Relaxed structures: Fm-3m PbF2(110) on P-4m2 InGaAs2(100) [zincblende (110)]

1 cell of PbF2(110) on 1 of InGaAs2(100), with [1-10] along [010]; the film is strained by +0.6% and −0.9% in the plane and +0.2% along its normal. The learned potential PET-MAD placed the film on the substrate, for up to three pairs of terminations. DFT then relaxed up to 6 Å on each side of the interface, with the rest of the substrate held and the rest of the film rigid, and the same atoms of each slab alone.

The interface (12 As, 18 F, 6 Ga, 6 In and 9 Pb atoms), relaxed in r2SCAN+rVV10:
51
Lattice="4.1287 0 0 0 5.929 0 0 0 56" pbc="T T F"
As 2.058 4.101 7.064
In 4.123 5.509 7.703
As 0 1.605 9.311
Ga 2.066 2.978 9.264
As 2.065 4.307 11.38
In 0.001 5.923 11.403
As 0 1.602 13.452
Ga 2.064 2.965 13.452
In 0 0 15.516
As 2.064 4.327 15.516
As 0 1.602 17.581
Ga 2.064 2.965 17.581
In 0 0 19.645
As 2.064 4.327 19.645
As 0 1.602 21.709
Ga 2.064 2.965 21.709
In 0 0 23.774
As 2.064 4.327 23.774
Ga 2.064 2.956 25.82
As 0 1.583 25.869
As 2.064 4.342 27.855
In 0 0.023 27.993
Ga 2.065 2.805 29.758
As 0 1.535 30.151
F 2.065 3.995 31.239
Pb 0.001 5.387 32.238
F 2.065 0.464 32.789
F 0.001 0.998 34.334
Pb 2.065 2.369 34.306
F 0 3.9 34.463
F 2.065 1.098 36.273
F 2.064 3.972 36.431
Pb 0 5.382 36.383
F 4.128 0.977 38.488
Pb 2.062 2.465 38.488
F 4.125 3.954 38.488
F 2.061 0.989 40.577
F 2.063 3.941 40.577
Pb 4.126 5.43 40.577
F 4.128 0.977 42.666
Pb 2.062 2.465 42.666
F 4.125 3.954 42.666
F 2.067 0.972 44.737
F 2.07 3.951 44.742
Pb 4.128 5.427 44.726
F 4.125 0.902 46.945
F 4.124 4.023 46.947
Pb 2.059 2.463 46.969
F 2.067 0.9 48.801
F 2.06 4.018 48.806
Pb 4.114 5.427 48.854

The strained slab of Fm-3m PbF2(110) alone (18 F and 9 Pb atoms), relaxed in r2SCAN+rVV10:
27
Lattice="4.1287 0 0 0 5.929 0 0 0 30.24" pbc="T T F"
F 2.059 0.863 6.934
F 2.059 3.986 6.926
Pb 4.118 5.392 6.875
Pb 2.057 2.426 8.75
F 4.121 0.866 8.764
F 4.122 3.987 8.763
F 2.059 0.936 10.969
F 2.058 3.917 10.97
Pb 4.122 5.391 10.984
F 4.126 0.939 13.032
Pb 2.06 2.428 13.031
F 4.123 3.916 13.031
F 2.059 0.952 15.12
F 2.062 3.904 15.12
Pb 4.125 5.392 15.12
F 4.126 0.939 17.209
Pb 2.06 2.428 17.209
F 4.123 3.916 17.209
F 2.065 0.935 19.28
F 2.068 3.914 19.285
Pb 4.126 5.39 19.269
F 4.123 0.864 21.488
Pb 2.057 2.426 21.512
F 4.123 3.986 21.49
F 2.065 0.863 23.344
F 2.058 3.981 23.349
Pb 4.112 5.389 23.397

The interface (12 As, 18 F, 6 Ga, 6 In and 9 Pb atoms), relaxed in r2SCAN+rVV10:
51
Lattice="4.1287 0 0 0 5.929 0 0 0 56" pbc="T T F"
As 4.125 1.472 6.976
Ga 2.061 2.571 7.744
In 0.001 0.029 9.211
As 2.063 4.346 9.405
As 0.002 1.565 11.381
Ga 2.066 2.944 11.447
In 0 0 13.482
As 2.064 4.327 13.482
As 0 1.602 15.547
Ga 2.064 2.965 15.547
In 0 0 17.611
As 2.064 4.327 17.611
As 0 1.602 19.675
Ga 2.064 2.965 19.675
In 0 0 21.74
As 2.064 4.327 21.74
As 0 1.602 23.804
Ga 2.064 2.965 23.804
In 4.128 0.017 25.892
As 2.064 4.337 25.85
Ga 2.064 2.998 27.919
As 4.128 1.623 27.977
In 4.128 5.732 29.849
As 2.064 4.224 30.023
F 4.128 0.785 31.765
Pb 2.063 2.391 32.368
F 4.128 3.535 32.722
F 2.063 3.89 34.386
Pb 4.127 5.314 34.383
F 2.062 0.889 34.531
F 4.127 3.991 36.389
F 4.126 0.969 36.534
Pb 2.062 2.384 36.489
F 2.06 0.94 38.576
F 2.063 3.892 38.577
Pb 4.126 5.381 38.577
F 4.127 0.927 40.666
Pb 2.061 2.416 40.665
F 4.124 3.905 40.665
F 2.06 0.94 42.754
F 2.063 3.892 42.755
Pb 4.126 5.381 42.754
F 0.005 0.938 44.83
Pb 2.063 2.413 44.814
F 0.002 3.888 44.825
F 2.059 1.01 47.035
F 2.06 3.817 47.033
Pb 4.123 5.378 47.058
F 4.124 1.004 48.894
Pb 2.049 2.413 48.943
F 0.002 3.815 48.889
